Relaxed structures: Pnma CaZrO3(001) on P-62m SrP(10-10)

1 cell of CaZrO3(001) on 1 of SrP(10-10), with [100] along [0001]; the film is strained by +4.5% and +0.7% in the plane and −2.1% along its normal. The learned potential PET-MAD placed the film on the substrate, for up to three pairs of terminations. DFT then relaxed up to 6 Å on each side of the interface, with the rest of the substrate held and the rest of the film rigid, and the same atoms of each slab alone.

The interface (14 Ca, 42 O, 24 P, 24 Sr and 14 Zr atoms), relaxed in r2SCAN+rVV10:
118
Lattice="6.0269 0 0 0 8.0547 0 0 0 60.48" pbc="T T F"
Sr 3.014 5.834 7.408
P 1.116 8.027 7.6
P 4.909 8.034 7.598
Sr 0.001 2.644 7.695
P 1.879 4.026 9.724
P 4.147 4.023 9.723
Sr 3.013 1.116 9.8
Sr 6.025 6.464 9.878
Sr 0 2.801 11.942
P 1.154 0 12.142
P 4.873 0 12.142
Sr 3.013 5.479 12.332
Sr 3.013 1.452 14.278
P 1.154 4.027 14.468
P 4.873 4.027 14.468
Sr 0 6.828 14.668
P 1.892 0 16.793
P 4.135 0 16.793
Sr 0 2.453 16.793
Sr 3.013 5.151 16.793
Sr 0 6.828 18.917
P 1.154 4.027 19.118
P 4.873 4.027 19.118
Sr 3.013 1.452 19.308
Sr 3.013 5.479 21.253
P 1.154 0 21.443
P 4.873 0 21.443
Sr 0 2.801 21.644
Sr 3.013 1.123 23.768
P 1.892 4.027 23.768
P 4.135 4.027 23.768
Sr 0 6.481 23.768
Sr 0 2.801 25.893
P 1.154 0 26.094
P 4.873 0 26.094
Sr 3.013 5.479 26.283
Sr 3.013 1.452 28.229
P 1.154 4.027 28.419
P 4.873 4.027 28.419
Sr 0.007 6.808 28.624
P 1.91 0.008 30.683
Sr 5.989 2.452 30.687
P 4.162 8.051 30.788
Sr 3.042 5.163 30.85
P 1.006 4.132 32.773
Sr 0.202 6.885 32.884
Sr 2.895 1.486 33.184
P 4.863 4.155 33.469
O 1.889 7.443 34.664
O 4.336 0.882 35.202
O 2.04 2.512 35.205
Ca 0.963 4.463 35.659
Ca 0.575 0.866 35.927
Zr 3.474 7.093 35.877
Zr 3.788 2.961 35.962
O 3.362 5.027 36.258
O 5.676 2.745 36.935
O 5.353 7.273 37.074
O 2.424 7.606 37.479
O 2.816 2.684 37.796
O 1.051 4.982 38.07
Ca 4.11 0.917 38.611
Zr 0.679 6.929 38.618
Zr 0.805 2.965 38.682
Ca 3.422 4.915 38.689
O 0.487 0.955 39.162
O 4.984 6.524 39.749
O 5.051 3.43 39.762
O 1.964 3.422 40.321
O 1.964 6.544 40.322
O 3.515 0.956 40.809
Ca 0.379 4.983 41.295
Zr 3.759 2.969 41.39
Zr 3.761 6.997 41.39
Ca 1.115 0.956 41.484
O 4.006 4.983 41.969
O 5.556 2.517 42.456
O 5.557 7.45 42.458
O 2.542 2.516 43.05
O 2.544 7.45 43.05
O 0.992 4.983 43.539
Ca 4.128 0.955 44.024
Zr 0.745 2.97 44.118
Zr 0.748 6.997 44.119
Ca 3.393 4.983 44.213
O 0.501 0.956 44.698
O 4.978 3.422 45.186
O 4.977 6.545 45.187
O 1.964 3.422 45.778
O 1.964 6.544 45.779
O 3.515 0.956 46.267
Zr 3.759 2.969 46.847
Ca 0.379 4.983 46.753
Zr 3.761 6.997 46.847
Ca 1.115 0.956 46.941
O 4.006 4.983 47.427
O 5.556 2.517 47.914
O 5.557 7.45 47.916
O 2.509 2.485 48.478
O 2.511 7.482 48.48
O 1 4.983 49.018
Ca 4.152 0.956 49.447
Zr 0.793 2.966 49.603
Zr 0.794 7 49.604
Ca 3.366 4.982 49.66
O 0.447 0.956 50.193
O 4.839 3.308 50.476
O 4.84 6.655 50.478
O 2.003 3.313 51.222
O 2.002 6.658 51.225
O 3.518 0.957 52.28
Zr 4.117 3.027 52.282
Zr 4.118 6.94 52.283
Ca 1.066 0.955 52.384
Ca 1.129 4.984 52.596
O 3.567 4.984 52.844
O 5.869 2.89 53.086
O 5.87 7.077 53.088

The strained slab of Pnma CaZrO3(001) alone (14 Ca, 42 O and 14 Zr atoms), relaxed in r2SCAN+rVV10:
70
Lattice="6.0269 0 0 0 8.0547 0 0 0 32" pbc="T T F"
O 1.679 3.041 7.034
O 1.679 6.92 7.033
O 3.979 0.953 7.274
Ca 0.38 0.953 7.528
Ca 0.446 4.981 7.743
Zr 3.43 2.906 7.843
Zr 3.43 7.054 7.843
O 4.011 4.98 7.855
O 5.527 2.631 8.893
O 5.528 7.329 8.893
O 2.691 2.614 9.64
O 2.691 7.346 9.64
O 1.064 4.98 9.927
Ca 4.171 0.952 10.461
Zr 0.719 2.969 10.52
Zr 0.719 6.991 10.52
Ca 3.385 4.98 10.669
O 0.51 0.953 11.093
O 5.021 3.448 11.631
O 5.021 6.513 11.631
O 1.973 3.419 12.203
O 1.973 6.541 12.204
O 3.524 0.953 12.692
Ca 0.388 4.98 13.178
Zr 3.768 2.966 13.272
Zr 3.77 6.994 13.273
Ca 1.124 0.953 13.366
O 4.015 4.98 13.852
O 5.565 2.514 14.339
O 5.566 7.447 14.341
O 2.551 2.513 14.932
O 2.553 7.447 14.933
O 1.001 4.98 15.421
Ca 4.137 0.952 15.906
Zr 0.754 2.966 16.001
Zr 0.757 6.994 16.001
Ca 3.402 4.98 16.095
O 0.51 0.953 16.581
O 4.987 3.419 17.069
O 4.986 6.542 17.069
O 1.973 3.419 17.661
O 1.973 6.541 17.662
O 3.524 0.953 18.149
Ca 0.388 4.98 18.635
Zr 3.768 2.966 18.73
Zr 3.77 6.994 18.73
Ca 1.124 0.953 18.824
O 4.015 4.98 19.309
O 5.565 2.514 19.796
O 5.566 7.447 19.798
O 2.518 2.482 20.361
O 2.52 7.479 20.363
O 1.01 4.98 20.9
Ca 4.161 0.953 21.329
Zr 0.802 2.963 21.485
Ca 3.376 4.979 21.542
Zr 0.804 6.997 21.486
O 0.456 0.953 22.076
O 4.848 3.305 22.358
O 4.849 6.652 22.36
O 2.012 3.31 23.105
O 2.011 6.654 23.108
O 3.527 0.954 24.163
Zr 4.127 3.024 24.164
Zr 4.127 6.937 24.165
Ca 1.075 0.952 24.266
Ca 1.139 4.981 24.479
O 3.576 4.981 24.727
O 5.878 2.888 24.969
O 5.879 7.074 24.97
